Relaxed structures from a DFT study of CHCO adsorbed on Rh(111)

They can include metastable forms and reference structures, such as a clean host or a free molecule. Learned potentials proposed many of the starting structures, and made any amorphous part.

A slab (C2HORh64), relaxed in rev-vdW-DF2 with the first 32 atoms held:
68
Lattice="10.7803 0 0 -5.3901 9.336 0 0 0 22.5" pbc="T T F"
Rh 0 1.556 6
Rh 2.695 1.556 6
Rh 5.39 1.556 6
Rh 8.085 1.556 6
Rh -1.347 3.89 6
Rh 1.347 3.89 6
Rh 4.043 3.89 6
Rh 6.738 3.89 6
Rh -2.695 6.224 6
Rh 0 6.224 6
Rh 2.695 6.224 6
Rh 5.39 6.224 6
Rh -4.043 8.558 6
Rh -1.348 8.558 6
Rh 1.348 8.558 6
Rh 4.043 8.558 6
Rh 1.347 0.778 8.2
Rh 4.043 0.778 8.2
Rh 6.738 0.778 8.2
Rh 9.433 0.778 8.2
Rh 0 3.112 8.2
Rh 2.695 3.112 8.2
Rh 5.39 3.112 8.2
Rh 8.085 3.112 8.2
Rh -1.347 5.446 8.2
Rh 1.347 5.446 8.2
Rh 4.043 5.446 8.2
Rh 6.738 5.446 8.2
Rh -2.695 7.78 8.2
Rh 0 7.78 8.2
Rh 2.695 7.78 8.2
Rh 5.39 7.78 8.2
Rh 5.391 0.004 10.365
Rh 8.08 0.008 10.376
Rh 10.77 0.003 10.364
Rh 1.339 2.329 10.365
Rh 4.043 2.329 10.365
Rh 6.733 2.327 10.363
Rh 9.428 2.326 10.366
Rh -0.006 4.668 10.365
Rh 2.69 4.675 10.365
Rh 5.384 4.668 10.369
Rh 8.08 4.666 10.363
Rh -1.349 7.003 10.364
Rh 1.348 7.016 10.379
Rh 4.034 7.015 10.374
Rh 6.728 7.003 10.364
Rh -2.7 9.333 10.374
Rh 0.009 1.561 12.526
Rh 2.687 1.55 12.532
Rh 5.364 1.563 12.527
Rh -1.355 3.895 12.531
Rh 1.34 3.879 12.527
Rh 4.034 3.883 12.529
Rh 6.733 3.894 12.529
Rh -2.703 6.228 12.528
Rh -0.021 6.209 12.534
Rh 2.69 6.181 12.525
Rh 5.394 6.207 12.536
Rh -4.063 8.556 12.533
Rh -1.342 8.551 12.532
Rh 8.075 1.594 12.64
Rh 1.329 8.534 12.624
Rh 4.048 8.53 12.62
C 2.687 8.629 14.143
C 8.096 0.699 14.476
H 2.682 7.899 14.968
O 8.117 1.366 15.476

A slab (C2HORh64), relaxed in rev-vdW-DF2 with the first 32 atoms held:
68
Lattice="10.7803 0 0 -5.3901 9.336 0 0 0 22.5" pbc="T T F"
Rh 0 1.556 6
Rh 2.695 1.556 6
Rh 5.39 1.556 6
Rh 8.085 1.556 6
Rh -1.347 3.89 6
Rh 1.347 3.89 6
Rh 4.043 3.89 6
Rh 6.738 3.89 6
Rh -2.695 6.224 6
Rh 0 6.224 6
Rh 2.695 6.224 6
Rh 5.39 6.224 6
Rh -4.043 8.558 6
Rh -1.348 8.558 6
Rh 1.348 8.558 6
Rh 4.043 8.558 6
Rh 1.347 0.778 8.2
Rh 4.043 0.778 8.2
Rh 6.738 0.778 8.2
Rh 9.433 0.778 8.2
Rh 0 3.112 8.2
Rh 2.695 3.112 8.2
Rh 5.39 3.112 8.2
Rh 8.085 3.112 8.2
Rh -1.347 5.446 8.2
Rh 1.347 5.446 8.2
Rh 4.043 5.446 8.2
Rh 6.738 5.446 8.2
Rh -2.695 7.78 8.2
Rh 0 7.78 8.2
Rh 2.695 7.78 8.2
Rh 5.39 7.78 8.2
Rh 1.339 2.338 10.363
Rh 4.033 2.34 10.36
Rh 6.729 2.334 10.364
Rh 9.428 2.334 10.362
Rh -0.004 4.671 10.361
Rh 2.693 4.687 10.388
Rh 5.384 4.68 10.378
Rh 8.077 4.672 10.361
Rh -4.048 7.013 10.362
Rh -1.351 7.003 10.366
Rh 1.357 6.997 10.383
Rh 4.043 7.008 10.351
Rh -5.387 9.333 10.363
Rh -2.706 9.334 10.37
Rh -0.004 9.334 10.359
Rh 2.698 9.332 10.374
Rh 2.679 1.547 12.526
Rh -0.012 1.593 12.535
Rh 5.373 1.555 12.525
Rh 8.065 1.573 12.534
Rh -1.354 3.893 12.525
Rh 1.338 3.882 12.523
Rh 4.037 3.863 12.522
Rh 6.736 3.878 12.533
Rh -2.669 6.208 12.534
Rh -0.018 6.228 12.526
Rh -1.372 8.561 12.527
Rh 1.31 8.582 12.524
Rh 2.645 6.204 12.608
Rh 5.436 6.17 12.605
Rh -4.046 8.56 12.597
Rh 4.003 8.633 12.603
C 4.165 7.1 14.041
C 5.407 7.795 14.055
O 3.271 6.591 14.751
H 5.871 8.054 15.017

A slab (C2HORh64), relaxed in rev-vdW-DF2 with the first 32 atoms held:
68
Lattice="10.7803 0 0 -5.3901 9.336 0 0 0 22.5" pbc="T T F"
Rh 0 1.556 6
Rh 2.695 1.556 6
Rh 5.39 1.556 6
Rh 8.085 1.556 6
Rh -1.347 3.89 6
Rh 1.347 3.89 6
Rh 4.043 3.89 6
Rh 6.738 3.89 6
Rh -2.695 6.224 6
Rh 0 6.224 6
Rh 2.695 6.224 6
Rh 5.39 6.224 6
Rh -4.043 8.558 6
Rh -1.348 8.558 6
Rh 1.348 8.558 6
Rh 4.043 8.558 6
Rh 1.347 0.778 8.2
Rh 4.043 0.778 8.2
Rh 6.738 0.778 8.2
Rh 9.433 0.778 8.2
Rh 0 3.112 8.2
Rh 2.695 3.112 8.2
Rh 5.39 3.112 8.2
Rh 8.085 3.112 8.2
Rh -1.347 5.446 8.2
Rh 1.347 5.446 8.2
Rh 4.043 5.446 8.2
Rh 6.738 5.446 8.2
Rh -2.695 7.78 8.2
Rh 0 7.78 8.2
Rh 2.695 7.78 8.2
Rh 5.39 7.78 8.2
Rh 5.385 4.665 10.349
Rh 2.688 0.005 10.365
Rh 5.386 0.002 10.373
Rh 8.081 0.006 10.365
Rh 1.341 2.333 10.366
Rh 4.041 2.335 10.366
Rh 6.731 2.335 10.365
Rh 9.43 2.333 10.364
Rh -0.007 4.675 10.362
Rh 2.694 4.676 10.365
Rh 8.075 4.675 10.366
Rh -1.361 7.008 10.367
Rh 1.35 7.007 10.367
Rh 4.048 7.007 10.383
Rh 6.723 7.005 10.378
Rh 5.385 9.327 10.372
Rh -0.011 1.603 12.53
Rh 2.692 1.567 12.528
Rh 5.382 1.559 12.533
Rh 8.073 1.571 12.528
Rh -1.354 3.899 12.525
Rh 1.343 3.899 12.528
Rh 4.035 3.894 12.525
Rh 6.727 3.896 12.525
Rh -2.68 6.216 12.539
Rh -0.009 6.236 12.528
Rh 2.662 6.217 12.537
Rh -1.373 8.566 12.531
Rh 1.358 8.563 12.531
Rh 5.385 6.201 12.634
Rh -4.048 8.576 12.628
Rh 4.032 8.58 12.632
C 5.383 8.439 14.16
C 5.367 7.035 14.497
H 5.387 9.176 14.979
O 5.346 6.365 15.495
